Relaxed structures from a DFT study of Bi at the Σ11 (113)[1-10] symmetric tilt grain boundary in fcc Cu

They can include metastable forms and reference structures, such as a clean host or a free molecule. Learned potentials proposed many of the starting structures, and made any amorphous part.

A slab (BiCu175), relaxed in r2SCAN with the first 24 atoms held:
176
Lattice="5.0567 -8.3857 0 5.0567 8.3857 0 0 0 35.59" pbc="T T F"
Cu 3.157 -3.975 16.061
Cu 5.686 -3.975 16.061
Cu 1.893 0.218 16.061
Cu 4.422 0.218 16.061
Cu 6.95 0.218 16.061
Cu 9.479 0.218 16.061
Cu 3.157 4.411 16.061
Cu 5.686 4.411 16.061
Cu 5.686 -6.247 17.254
Cu 1.893 -2.054 17.254
Cu 4.422 -2.054 17.254
Cu 6.95 -2.054 17.254
Cu 3.158 2.139 17.254
Cu 5.686 2.139 17.254
Cu 8.214 2.139 17.254
Cu 4.422 6.332 17.254
Cu 3.157 -3.977 18.452
Cu 5.686 -3.977 18.452
Cu 1.893 0.216 18.452
Cu 4.422 0.216 18.452
Cu 6.95 0.216 18.452
Cu 9.479 0.216 18.452
Cu 3.157 4.409 18.452
Cu 5.686 4.409 18.452
Cu 4.448 -4.37 6.508
Cu 6.976 -4.37 6.509
Cu 0.655 -0.177 6.508
Cu 3.183 -0.177 6.509
Cu 5.712 -0.177 6.509
Cu 8.241 -0.177 6.509
Cu 4.448 4.016 6.51
Cu 6.976 4.016 6.509
Cu 4.449 -6.657 7.433
Cu 3.184 -2.464 7.433
Cu 5.712 -2.464 7.434
Cu 8.24 -2.464 7.434
Cu 1.919 1.729 7.433
Cu 4.448 1.729 7.434
Cu 6.976 1.729 7.433
Cu 5.712 5.922 7.433
Cu 3.182 -4.776 8.561
Cu 5.71 -4.776 8.561
Cu 1.918 -0.583 8.561
Cu 4.446 -0.583 8.562
Cu 6.974 -0.583 8.562
Cu 9.503 -0.583 8.561
Cu 3.181 3.61 8.562
Cu 5.71 3.61 8.561
Cu 5.707 -7.044 9.627
Cu 1.915 -2.851 9.625
Cu 4.443 -2.851 9.626
Cu 6.971 -2.851 9.626
Cu 3.178 1.342 9.625
Cu 5.707 1.342 9.626
Cu 8.236 1.342 9.625
Cu 4.443 5.535 9.625
Cu 4.439 -5.134 10.711
Cu 6.968 -5.134 10.711
Cu 0.647 -0.941 10.71
Cu 3.175 -0.941 10.711
Cu 5.703 -0.941 10.712
Cu 8.232 -0.941 10.711
Cu 4.439 3.252 10.711
Cu 6.968 3.252 10.711
Cu 3.17 -3.224 11.784
Cu 5.698 -3.224 11.784
Cu 1.906 0.969 11.783
Cu 4.434 0.968 11.783
Cu 6.963 0.968 11.783
Cu 9.491 0.969 11.783
Cu 3.17 5.161 11.783
Cu 5.699 5.161 11.782
Cu 5.695 -5.515 12.871
Cu 1.902 -1.322 12.87
Cu 4.43 -1.322 12.872
Cu 6.959 -1.322 12.872
Cu 3.166 2.871 12.872
Cu 5.694 2.87 12.873
Cu 8.223 2.871 12.872
Cu 4.431 7.064 12.871
Cu 4.427 -3.605 13.929
Cu 6.955 -3.605 13.929
Cu 0.634 0.588 13.928
Cu 3.163 0.588 13.929
Cu 5.691 0.588 13.928
Cu 8.219 0.588 13.929
Cu 4.427 4.781 13.928
Cu 6.954 4.781 13.928
Cu 4.425 -5.893 15.046
Cu 3.16 -1.7 15.046
Cu 5.689 -1.7 15.046
Cu 8.219 -1.7 15.046
Cu 1.896 2.493 15.046
Cu 4.425 2.493 15.047
Cu 6.953 2.493 15.047
Cu 5.689 6.686 15.046
Cu 4.427 -5.894 19.463
Cu 3.161 -1.701 19.462
Cu 5.689 -1.702 19.458
Cu 8.217 -1.701 19.461
Cu 1.895 2.491 19.464
Cu 4.424 2.492 19.463
Cu 6.955 2.492 19.462
Cu 5.689 6.684 19.464
Cu 4.43 -3.605 20.585
Cu 6.958 -3.606 20.586
Cu 0.637 0.587 20.587
Cu 3.165 0.589 20.584
Cu 5.694 0.589 20.59
Cu 8.222 0.588 20.583
Cu 4.428 4.78 20.588
Cu 6.958 4.78 20.587
Cu 5.697 -5.517 21.641
Cu 1.905 -1.324 21.635
Cu 4.434 -1.323 21.632
Cu 6.959 -1.323 21.632
Cu 3.166 2.869 21.638
Cu 5.697 2.869 21.635
Cu 8.228 2.869 21.637
Cu 4.43 7.061 21.636
Cu 3.175 -3.226 22.732
Cu 5.701 -3.223 22.73
Cu 1.908 0.968 22.731
Cu 4.432 0.967 22.735
Cu 6.967 0.967 22.735
Cu 9.491 0.967 22.731
Cu 3.169 5.16 22.732
Cu 5.701 5.161 22.731
Cu 4.444 -5.131 23.805
Cu 6.965 -5.131 23.806
Cu 0.647 -0.937 23.795
Cu 3.177 -0.938 23.798
Cu 5.704 -0.939 23.799
Cu 8.23 -0.939 23.798
Cu 4.436 3.253 23.794
Cu 6.972 3.253 23.793
Cu 5.707 -7.04 24.885
Cu 1.918 -2.844 24.878
Cu 4.446 -2.847 24.885
Cu 6.972 -2.847 24.886
Cu 3.17 1.352 24.893
Cu 5.708 1.35 24.878
Cu 8.245 1.351 24.892
Cu 4.443 5.541 24.878
Cu 5.713 3.635 25.944
Cu 3.187 -4.756 25.964
Cu 5.712 -4.758 25.98
Cu 1.92 -0.564 25.96
Cu 4.449 -0.559 25.957
Cu 6.976 -0.56 25.958
Cu 9.504 -0.564 25.96
Cu 3.181 3.63 25.965
Cu 3.19 -2.491 27.029
Cu 5.715 -2.483 27.029
Cu 8.241 -2.491 27.03
Cu 4.447 1.708 27.015
Cu 6.982 1.708 27.016
Cu 5.715 5.907 27.024
Cu 4.467 -6.678 27.055
Cu 1.905 1.708 27.056
Cu 3.196 -0.185 28.141
Cu 8.238 -0.185 28.141
Cu 4.46 4.021 28.135
Cu 6.974 4.02 28.136
Cu 4.45 -4.373 28.174
Cu 6.985 -4.372 28.173
Cu 0.66 -0.19 28.164
Cu 5.717 -0.164 28.161
Cu 1.931 -2.091 29.081
Cu 4.458 -2.075 29.083
Cu 6.978 -2.075 29.083
Cu 3.264 2.102 29.098
Cu 5.716 2.12 29.068
Cu 8.17 2.102 29.099
Cu 4.448 6.296 29.081
Bi 5.716 -6.322 29.753

A slab (BiCu176), relaxed in r2SCAN with the first 24 atoms held:
177
Lattice="5.0567 -8.3857 0 5.0567 8.3857 0 0 0 35.59" pbc="T T F"
Cu 3.157 -3.975 16.061
Cu 5.686 -3.975 16.061
Cu 1.893 0.218 16.061
Cu 4.422 0.218 16.061
Cu 6.95 0.218 16.061
Cu 9.479 0.218 16.061
Cu 3.157 4.411 16.061
Cu 5.686 4.411 16.061
Cu 5.686 -6.247 17.254
Cu 1.893 -2.054 17.254
Cu 4.422 -2.054 17.254
Cu 6.95 -2.054 17.254
Cu 3.158 2.139 17.254
Cu 5.686 2.139 17.254
Cu 8.214 2.139 17.254
Cu 4.422 6.332 17.254
Cu 3.157 -3.977 18.452
Cu 5.686 -3.977 18.452
Cu 1.893 0.216 18.452
Cu 4.422 0.216 18.452
Cu 6.95 0.216 18.452
Cu 9.479 0.216 18.452
Cu 3.157 4.409 18.452
Cu 5.686 4.409 18.452
Bi 3.187 2.096 5.052
Cu 4.441 -4.362 6.507
Cu 6.958 -4.364 6.456
Cu 0.656 -0.178 6.485
Cu 3.186 -0.193 6.473
Cu 5.715 -0.176 6.485
Cu 8.242 -0.177 6.5
Cu 4.468 4.023 6.456
Cu 6.983 4.024 6.507
Cu 4.431 -6.653 7.438
Cu 3.183 -2.454 7.431
Cu 5.715 -2.459 7.426
Cu 8.24 -2.46 7.432
Cu 6.994 1.734 7.437
Cu 5.709 5.927 7.429
Cu 1.873 1.721 7.454
Cu 4.495 1.722 7.456
Cu 3.182 -4.77 8.566
Cu 5.707 -4.756 8.562
Cu 1.922 -0.591 8.567
Cu 4.442 -0.59 8.568
Cu 6.964 -0.569 8.551
Cu 9.513 -0.569 8.551
Cu 3.181 3.619 8.557
Cu 5.712 3.63 8.563
Cu 5.708 -7.037 9.622
Cu 1.918 -2.85 9.634
Cu 4.439 -2.85 9.635
Cu 6.971 -2.847 9.609
Cu 3.178 1.341 9.618
Cu 5.706 1.348 9.623
Cu 8.236 1.344 9.634
Cu 4.443 5.539 9.609
Cu 4.437 -5.134 10.717
Cu 6.968 -5.134 10.705
Cu 0.643 -0.943 10.712
Cu 3.175 -0.939 10.723
Cu 5.707 -0.943 10.712
Cu 8.231 -0.939 10.698
Cu 4.438 3.252 10.705
Cu 6.969 3.252 10.717
Cu 3.171 -3.223 11.788
Cu 5.704 -3.224 11.778
Cu 1.905 0.967 11.781
Cu 4.434 0.968 11.782
Cu 6.961 0.968 11.784
Cu 9.492 0.967 11.784
Cu 3.17 5.164 11.775
Cu 5.694 5.162 11.778
Cu 5.697 -5.514 12.868
Cu 1.9 -1.323 12.875
Cu 4.433 -1.322 12.876
Cu 6.963 -1.321 12.873
Cu 3.166 2.869 12.867
Cu 5.693 2.872 12.868
Cu 8.223 2.871 12.878
Cu 4.426 7.065 12.873
Cu 4.429 -3.604 13.928
Cu 6.958 -3.605 13.927
Cu 0.635 0.589 13.928
Cu 3.163 0.588 13.929
Cu 5.691 0.59 13.929
Cu 8.22 0.589 13.927
Cu 4.425 4.782 13.927
Cu 6.953 4.782 13.927
Cu 4.427 -5.893 15.045
Cu 3.161 -1.701 15.049
Cu 5.691 -1.699 15.046
Cu 8.217 -1.7 15.05
Cu 1.898 2.493 15.046
Cu 4.425 2.494 15.046
Cu 6.952 2.494 15.044
Cu 5.688 6.686 15.045
Cu 4.424 -5.894 19.461
Cu 3.161 -1.701 19.46
Cu 5.689 -1.701 19.462
Cu 8.217 -1.702 19.461
Cu 1.897 2.491 19.462
Cu 4.424 2.491 19.461
Cu 6.954 2.491 19.46
Cu 5.689 6.684 19.461
Cu 4.428 -3.605 20.587
Cu 6.957 -3.605 20.587
Cu 0.636 0.588 20.587
Cu 3.164 0.588 20.586
Cu 5.693 0.588 20.588
Cu 8.221 0.587 20.586
Cu 4.429 4.78 20.587
Cu 6.957 4.781 20.587
Cu 5.695 -5.517 21.633
Cu 1.903 -1.324 21.634
Cu 4.431 -1.324 21.634
Cu 6.96 -1.324 21.634
Cu 3.167 2.869 21.635
Cu 5.696 2.869 21.633
Cu 8.224 2.869 21.634
Cu 4.432 7.062 21.634
Cu 3.17 -3.225 22.734
Cu 5.699 -3.226 22.733
Cu 1.907 0.967 22.734
Cu 4.434 0.968 22.734
Cu 6.964 0.967 22.733
Cu 9.492 0.967 22.733
Cu 3.17 5.16 22.733
Cu 5.699 5.16 22.733
Cu 4.439 -5.133 23.797
Cu 6.967 -5.134 23.797
Cu 0.647 -0.941 23.797
Cu 3.175 -0.941 23.798
Cu 5.703 -0.94 23.796
Cu 8.232 -0.941 23.797
Cu 4.439 3.252 23.797
Cu 6.967 3.252 23.797
Cu 5.708 -7.041 24.886
Cu 1.915 -2.849 24.886
Cu 4.444 -2.848 24.886
Cu 6.972 -2.849 24.886
Cu 3.179 1.344 24.887
Cu 5.708 1.344 24.885
Cu 8.236 1.344 24.886
Cu 4.444 5.537 24.886
Cu 3.183 -4.761 25.961
Cu 5.711 -4.761 25.961
Cu 1.919 -0.568 25.961
Cu 4.448 -0.568 25.961
Cu 6.976 -0.568 25.961
Cu 9.505 -0.568 25.961
Cu 3.183 3.625 25.961
Cu 5.712 3.625 25.961
Cu 4.45 -6.685 27.032
Cu 3.186 -2.492 27.032
Cu 5.715 -2.492 27.033
Cu 8.242 -2.492 27.032
Cu 1.922 1.701 27.032
Cu 4.45 1.701 27.032
Cu 6.979 1.701 27.032
Cu 5.715 5.893 27.032
Cu 4.452 -4.374 28.156
Cu 6.981 -4.374 28.156
Cu 0.66 -0.181 28.157
Cu 3.189 -0.181 28.156
Cu 5.717 -0.181 28.156
Cu 8.245 -0.181 28.155
Cu 4.452 4.012 28.156
Cu 6.981 4.012 28.156
Cu 5.716 -6.279 29.084
Cu 1.924 -2.086 29.083
Cu 4.453 -2.086 29.084
Cu 6.98 -2.085 29.084
Cu 3.188 2.107 29.084
Cu 5.717 2.107 29.084
Cu 8.245 2.107 29.084
Cu 4.452 6.3 29.083

A slab (BiCu175), relaxed in r2SCAN with the first 24 atoms held:
176
Lattice="5.0567 -8.3857 0 5.0567 8.3857 0 0 0 35.59" pbc="T T F"
Cu 3.157 -3.975 16.061
Cu 5.686 -3.975 16.061
Cu 1.893 0.218 16.061
Cu 4.422 0.218 16.061
Cu 6.95 0.218 16.061
Cu 9.479 0.218 16.061
Cu 3.157 4.411 16.061
Cu 5.686 4.411 16.061
Cu 5.686 -6.247 17.254
Cu 1.893 -2.054 17.254
Cu 4.422 -2.054 17.254
Cu 6.95 -2.054 17.254
Cu 3.158 2.139 17.254
Cu 5.686 2.139 17.254
Cu 8.214 2.139 17.254
Cu 4.422 6.332 17.254
Cu 3.157 -3.977 18.452
Cu 5.686 -3.977 18.452
Cu 1.893 0.216 18.452
Cu 4.422 0.216 18.452
Cu 6.95 0.216 18.452
Cu 9.479 0.216 18.452
Cu 3.157 4.409 18.452
Cu 5.686 4.409 18.452
Bi 5.719 -6.285 5.053
Cu 4.432 -4.36 6.458
Cu 6.997 -4.359 6.46
Cu 0.658 -0.189 6.475
Cu 3.186 -0.172 6.487
Cu 5.713 -0.174 6.504
Cu 8.241 -0.175 6.489
Cu 4.455 4.027 6.511
Cu 6.971 4.027 6.51
Cu 3.188 -2.456 7.429
Cu 5.713 -2.456 7.434
Cu 8.238 -2.456 7.433
Cu 4.466 1.737 7.441
Cu 6.96 1.736 7.441
Cu 5.713 5.936 7.434
Cu 4.402 -6.661 7.455
Cu 1.967 1.725 7.458
Cu 3.18 -4.753 8.564
Cu 5.71 -4.764 8.56
Cu 1.914 -0.587 8.569
Cu 4.436 -0.566 8.553
Cu 6.985 -0.567 8.554
Cu 9.508 -0.587 8.569
Cu 3.185 3.633 8.566
Cu 5.711 3.618 8.569
Cu 5.707 -7.042 9.62
Cu 1.912 -2.847 9.636
Cu 4.443 -2.845 9.611
Cu 6.972 -2.844 9.611
Cu 5.707 1.346 9.636
Cu 3.177 1.351 9.625
Cu 8.238 1.351 9.624
Cu 4.447 5.538 9.636
Cu 4.44 -5.132 10.707
Cu 6.966 -5.131 10.707
Cu 0.647 -0.937 10.724
Cu 3.18 -0.941 10.714
Cu 5.703 -0.937 10.7
Cu 8.228 -0.941 10.714
Cu 4.441 3.254 10.719
Cu 6.966 3.254 10.719
Cu 3.176 -3.222 11.779
Cu 5.699 -3.22 11.776
Cu 1.906 0.969 11.784
Cu 4.433 0.969 11.785
Cu 6.964 0.969 11.785
Cu 9.491 0.969 11.783
Cu 3.166 5.163 11.779
Cu 5.7 5.164 11.788
Cu 5.695 -5.515 12.868
Cu 1.905 -1.321 12.876
Cu 4.436 -1.321 12.874
Cu 6.955 -1.32 12.874
Cu 3.165 2.873 12.869
Cu 5.695 2.872 12.879
Cu 8.225 2.872 12.869
Cu 4.429 7.064 12.876
Cu 4.43 -3.604 13.928
Cu 6.954 -3.603 13.927
Cu 0.635 0.589 13.93
Cu 3.163 0.591 13.93
Cu 5.692 0.589 13.927
Cu 8.221 0.59 13.928
Cu 4.425 4.783 13.928
Cu 6.958 4.782 13.928
Cu 4.426 -5.892 15.046
Cu 3.163 -1.699 15.047
Cu 8.216 -1.7 15.046
Cu 1.896 2.495 15.046
Cu 4.424 2.494 15.045
Cu 6.956 2.494 15.046
Cu 5.689 6.685 15.049
Cu 5.689 -1.7 15.05
Cu 4.426 -5.894 19.462
Cu 3.161 -1.701 19.463
Cu 5.69 -1.702 19.462
Cu 8.219 -1.701 19.462
Cu 1.897 2.491 19.461
Cu 4.426 2.492 19.461
Cu 6.954 2.492 19.462
Cu 5.689 6.685 19.46
Cu 4.428 -3.605 20.585
Cu 6.959 -3.605 20.585
Cu 0.636 0.588 20.587
Cu 3.165 0.589 20.588
Cu 5.694 0.588 20.586
Cu 8.222 0.588 20.587
Cu 4.43 4.781 20.588
Cu 6.956 4.782 20.588
Cu 5.697 -5.515 21.633
Cu 1.902 -1.322 21.636
Cu 4.43 -1.323 21.633
Cu 6.963 -1.323 21.633
Cu 3.168 2.87 21.635
Cu 5.696 2.87 21.635
Cu 8.225 2.87 21.635
Cu 4.434 7.064 21.636
Cu 3.171 -3.225 22.732
Cu 5.699 -3.225 22.728
Cu 1.907 0.97 22.735
Cu 4.437 0.969 22.735
Cu 6.964 0.969 22.735
Cu 9.494 0.97 22.734
Cu 3.172 5.161 22.732
Cu 5.7 5.162 22.737
Cu 4.443 -5.133 23.798
Cu 6.967 -5.133 23.798
Cu 0.648 -0.936 23.805
Cu 3.174 -0.939 23.797
Cu 5.705 -0.941 23.789
Cu 8.235 -0.939 23.797
Cu 4.44 3.254 23.798
Cu 6.97 3.254 23.797
Cu 5.71 -7.038 24.895
Cu 4.447 -2.851 24.88
Cu 6.972 -2.851 24.88
Cu 1.918 -2.845 24.888
Cu 3.177 1.345 24.887
Cu 5.71 1.346 24.888
Cu 8.242 1.345 24.886
Cu 4.444 5.541 24.887
Cu 3.187 -4.765 25.958
Cu 5.713 -4.77 25.968
Cu 1.921 -0.555 25.969
Cu 4.452 -0.573 25.953
Cu 6.974 -0.573 25.953
Cu 9.505 -0.555 25.969
Cu 3.183 3.621 25.958
Cu 5.713 3.628 25.963
Cu 3.187 -2.489 27.024
Cu 5.715 -2.498 27.028
Cu 8.245 -2.489 27.024
Cu 4.445 1.698 27.02
Cu 6.986 1.698 27.021
Cu 5.716 5.899 27.03
Cu 4.479 -6.668 27.073
Cu 1.896 1.717 27.073
Cu 4.456 -4.391 28.121
Cu 6.977 -4.391 28.12
Cu 0.661 -0.155 28.143
Cu 3.19 -0.178 28.141
Cu 8.246 -0.177 28.141
Cu 5.718 -0.185 28.151
Cu 4.449 4.027 28.155
Cu 6.986 4.027 28.154
Cu 1.923 -2.066 29.076
Cu 4.45 -2.098 29.071
Cu 6.985 -2.099 29.07
Cu 3.232 2.107 29.057
Cu 5.716 2.118 29.068
Cu 8.201 2.107 29.058
Cu 4.456 6.32 29.074
